Relaxed structures from a DFT study of these cases:
- Al vacancy in Al6Re (Cmcm)
- Re vacancy in Al6Re (Cmcm)
- Al on Re's site in Al6Re (Cmcm)
- Re on Al's site in Al6Re (Cmcm)
- interstitial Al in Al6Re (Cmcm)
- interstitial Re in Al6Re (Cmcm)

They can include metastable forms and reference structures, such as a clean host or a free molecule. Learned potentials proposed many of the starting structures, and made any amorphous part.

A periodic cell (Al96Re17), relaxed in r2SCAN:
113
Lattice="0 13.1459 0 -7.59 6.573 -8.9986 -7.59 -6.573 8.9986" pbc="T T T"
Al -7.588 18.299 -8.81
Al -7.588 12.179 -8.193
Al -7.588 7.691 -7.784
Re -7.588 16.696 -6.811
Re -7.589 10.096 -6.737
Al -8.962 14.497 -6.678
Al -6.215 14.496 -6.678
Al -9.248 8.155 -6.093
Al -5.929 8.155 -6.093
Al -7.588 5.83 -5.728
Al -7.588 12.324 -5.504
Al -8.911 3.45 -4.527
Al -6.265 3.451 -4.527
Al -10.068 6.305 -4.48
Al -5.108 6.304 -4.48
Al -10.039 13.044 -4.507
Al -5.137 13.043 -4.507
Al -8.927 10.082 -4.394
Al -6.25 10.082 -4.394
Al -7.588 7.501 -3.697
Al -7.588 14.044 -3.639
Al -11.429 4.092 -3.549
Al -3.748 4.093 -3.549
Al -11.393 10.739 -3.513
Al -3.783 10.738 -3.513
Al -12.821 1.843 -2.323
Al -2.356 1.843 -2.323
Al -10.008 1.942 -2.319
Al -5.168 1.942 -2.319
Re -7.588 3.011 -2.263
Al -12.74 8.491 -2.343
Al -10 8.477 -2.267
Al -5.176 8.476 -2.267
Al -2.436 8.491 -2.343
Al -8.953 5.201 -2.204
Al -6.223 5.202 -2.204
Re -11.392 6.274 -2.248
Re -3.784 6.274 -2.248
Re -7.588 9.596 -2.22
Al -8.953 11.81 -2.151
Al -6.223 11.81 -2.151
Re -11.335 12.886 -2.25
Re -3.841 12.886 -2.25
Al -7.588 7.422 -0.965
Al -7.588 0.876 -0.934
Al -11.414 4.127 -0.905
Al -3.763 4.127 -0.905
Al -11.466 10.798 -0.832
Al -3.71 10.799 -0.832
Al -13.865 3.126 -0.058
Al -1.311 3.126 -0.058
Al -10.088 0.069 0.005
Al -5.088 0.07 0.005
Al -12.793 0.179 -0.039
Al -2.383 0.179 -0.039
Al -8.924 3.256 -0.006
Al -6.252 3.256 -0.005
Al -10.061 6.553 -0.005
Al -5.115 6.553 -0.005
Al -12.726 6.671 -0.01
Al -2.451 6.671 -0.01
Al -13.793 9.507 0.011
Al -1.384 9.507 0.011
Al -8.921 9.851 -0.013
Al -6.255 9.851 -0.012
Al -7.588 5.683 0.86
Al -11.314 8.968 0.893
Al -3.862 8.967 0.892
Al -7.588 12.301 0.899
Al -11.363 2.472 1.004
Al -3.814 2.473 1.005
Al -12.783 11.232 2.055
Al -2.394 11.232 2.055
Re -11.387 0.292 2.249
Re -3.79 0.292 2.249
Al -12.757 4.649 2.221
Al -2.42 4.649 2.221
Al -10.006 4.654 2.228
Al -5.17 4.654 2.228
Re -11.377 6.839 2.248
Re -3.8 6.84 2.248
Al -8.957 7.939 2.248
Al -6.221 7.939 2.248
Re -7.589 10.15 2.207
Al -10.025 11.231 2.225
Al -5.152 11.231 2.225
Al -8.947 1.357 2.268
Al -6.23 1.357 2.268
Re -7.588 3.574 2.255
Al -7.589 5.727 3.539
Al -7.589 -0.888 3.601
Al -11.432 9.003 3.559
Al -3.745 9.003 3.559
Al -11.207 2.384 3.717
Al -3.969 2.384 3.717
Al -8.927 9.878 4.44
Al -6.25 9.878 4.44
Al -10.045 -0.051 4.488
Al -5.131 -0.052 4.488
Al -8.891 3.408 4.532
Al -6.285 3.408 4.532
Al -10.077 6.581 4.485
Al -5.1 6.58 4.485
Al -7.588 0.987 5.288
Al -7.588 7.499 5.263
Re -7.588 -3.502 6.64
Al -8.958 -1.348 6.745
Al -6.219 -1.348 6.745
Re -7.588 3.049 6.777
Al -8.961 5.322 6.759
Al -6.216 5.322 6.759
Re -7.588 7.316 7.891
Al -7.588 0.791 7.966
